Relaxed crystal structures

KAlSi2S6 (I4/mcm), relaxed in r2SCAN+rVV10:
{"group": "I4/mcm", "cell": {"a": 7.771, "c": 16.988}, "sites": [["K", "4a", 0, 0, 0.25], ["Al", "4b", 0, 0.5, 0.25], ["Si", "8g", 0, 0.5, 0.082], ["S", "8h", 0.1474, 0.6474, 0], ["S", "16l", 0.3486, 0.8486, 0.161]]}

BaBeSi2S6 (I4/mcm), relaxed in r2SCAN+rVV10:
{"group": "I4/mcm", "cell": {"a": 7.666, "c": 16.57}, "sites": [["Ba", "4a", 0, 0, 0.25], ["Be", "4b", 0, 0.5, 0.25], ["Si", "8g", 0, 0.5, 0.0842], ["S", "8h", 0.1495, 0.6495, 0], ["S", "16l", 0.3503, 0.8503, 0.1667]]}

SrAl2Si4S12 (P4/mcc), relaxed in r2SCAN+rVV10:
{"group": "P4/mcc", "cell": {"a": 7.479, "c": 17.006}, "sites": [["Sr", "2a", 0, 0, 0.25], ["Al", "4f", 0, 0.5, 0.25], ["Si", "8i", 0, 0.5, 0.0821], ["S", "8m", 0.1607, 0.644, 0], ["S", "16n", 0.1519, 0.3373, 0.1615]]}

SrAl2Si3S10 (P4/mcc), relaxed in r2SCAN+rVV10:
{"group": "P4/mcc", "cell": {"a": 7.463, "c": 28.464}, "sites": [["Sr", "4g", 0, 0, 0.1497], ["Al", "8i", 0, 0.5, 0.1494], ["Si", "8i", 0, 0.5, 0.0491], ["Si", "4f", 0, 0.5, 0.25], ["S", "8m", 0.162, 0.6432, 0], ["S", "16n", 0.1512, 0.3361, 0.0965], ["S", "16n", 0.1561, 0.6587, 0.2023]]}

SrAl2Si3S10 (P4/mcc), relaxed in r2SCAN:
{"group": "P4/mcc", "cell": {"a": 7.607, "c": 28.507}, "sites": [["Sr", "4g", 0, 0, 0.1496], ["Al", "8i", 0, 0.5, 0.1495], ["Si", "8i", 0, 0.5, 0.049], ["Si", "4f", 0, 0.5, 0.25], ["S", "8m", 0.1621, 0.6367, 0], ["S", "16n", 0.1443, 0.3358, 0.0965], ["S", "16n", 0.1515, 0.6572, 0.2023]]}

BaAl2Si3S10 (P4/mcc), relaxed in r2SCAN+rVV10:
{"group": "P4/mcc", "cell": {"a": 7.673, "c": 28.468}, "sites": [["Ba", "4g", 0, 0, 0.1489], ["Al", "8i", 0, 0.5, 0.1495], ["Si", "8i", 0, 0.5, 0.049], ["Si", "4f", 0, 0.5, 0.25], ["S", "8m", 0.1546, 0.6434, 0], ["S", "16n", 0.1516, 0.345, 0.0962], ["S", "16n", 0.1538, 0.6525, 0.2025]]}

BaAl2Si4S12 (P4/mcc), relaxed in r2SCAN+rVV10:
{"group": "P4/mcc", "cell": {"a": 7.67, "c": 17.007}, "sites": [["Ba", "2a", 0, 0, 0.25], ["Al", "4f", 0, 0.5, 0.25], ["Si", "8i", 0, 0.5, 0.082], ["S", "8m", 0.154, 0.6442, 0], ["S", "16n", 0.1522, 0.3455, 0.1611]]}

SrBeSi2S6 (I4/mcm), relaxed in r2SCAN+rVV10:
{"group": "I4/mcm", "cell": {"a": 7.363, "c": 16.586}, "sites": [["Sr", "4a", 0, 0, 0.25], ["Be", "4b", 0, 0.5, 0.25], ["Si", "8g", 0, 0.5, 0.0844], ["S", "8h", 0.1549, 0.6549, 0], ["S", "16l", 0.3442, 0.8442, 0.1673]]}

CaBeSi2S6 (I4/mcm), relaxed in r2SCAN+rVV10:
{"group": "I4/mcm", "cell": {"a": 7.129, "c": 16.581}, "sites": [["Ca", "4a", 0, 0, 0.25], ["Be", "4b", 0, 0.5, 0.25], ["Si", "8g", 0, 0.5, 0.0847], ["S", "8h", 0.1592, 0.6592, 0], ["S", "16l", 0.339, 0.839, 0.1682]]}

SrMgSi2S6 (I4/mcm), relaxed in r2SCAN+rVV10:
{"group": "I4/mcm", "cell": {"a": 7.389, "c": 17.292}, "sites": [["Sr", "4a", 0, 0, 0.25], ["Mg", "4b", 0, 0.5, 0.25], ["Si", "8g", 0, 0.5, 0.0814], ["S", "8h", 0.1538, 0.6538, 0], ["S", "16l", 0.3342, 0.8342, 0.1561]]}

CaBeSi2S6 (P1), relaxed in r2SCAN+rVV10:
{"group": "P1", "cell": {"a": 5.919, "b": 6.004, "c": 5.987, "alpha": 100.16, "beta": 98.29, "gamma": 98.72}, "sites": [["Ca", "1a", 0, 0.02, 0.97], ["Be", "1a", 0.4092, 0.1297, 0.5211], ["Si", "1a", 0.1319, 0.5569, 0.3885], ["Si", "1a", 0.5625, 0.395, 0.0893], ["S", "1a", 0.0842, 0.2297, 0.47], ["S", "1a", 0.2356, 0.5155, 0.0527], ["S", "1a", 0.3338, 0.8225, 0.6451], ["S", "1a", 0.5103, 0.0801, 0.1957], ["S", "1a", 0.6796, 0.3395, 0.7748], ["S", "1a", 0.8089, 0.6769, 0.3136]]}

CaBeSi2S6 (P4/nbm), relaxed in r2SCAN+rVV10:
{"group": "P4/nbm", "origin": 1, "cell": {"a": 7.13, "c": 16.596}, "sites": [["Ca", "4g", 0, 0, 0.1665], ["Be", "4h", 0, 0.5, 0.1654], ["Si", "2c", 0, 0.5, 0], ["Si", "4h", 0, 0.5, 0.3308], ["Si", "2d", 0, 0.5, 0.5], ["S", "8m", 0.1604, 0.6604, 0.084], ["S", "8m", 0.339, 0.839, 0.2474], ["S", "8m", 0.1592, 0.6592, 0.4154]]}
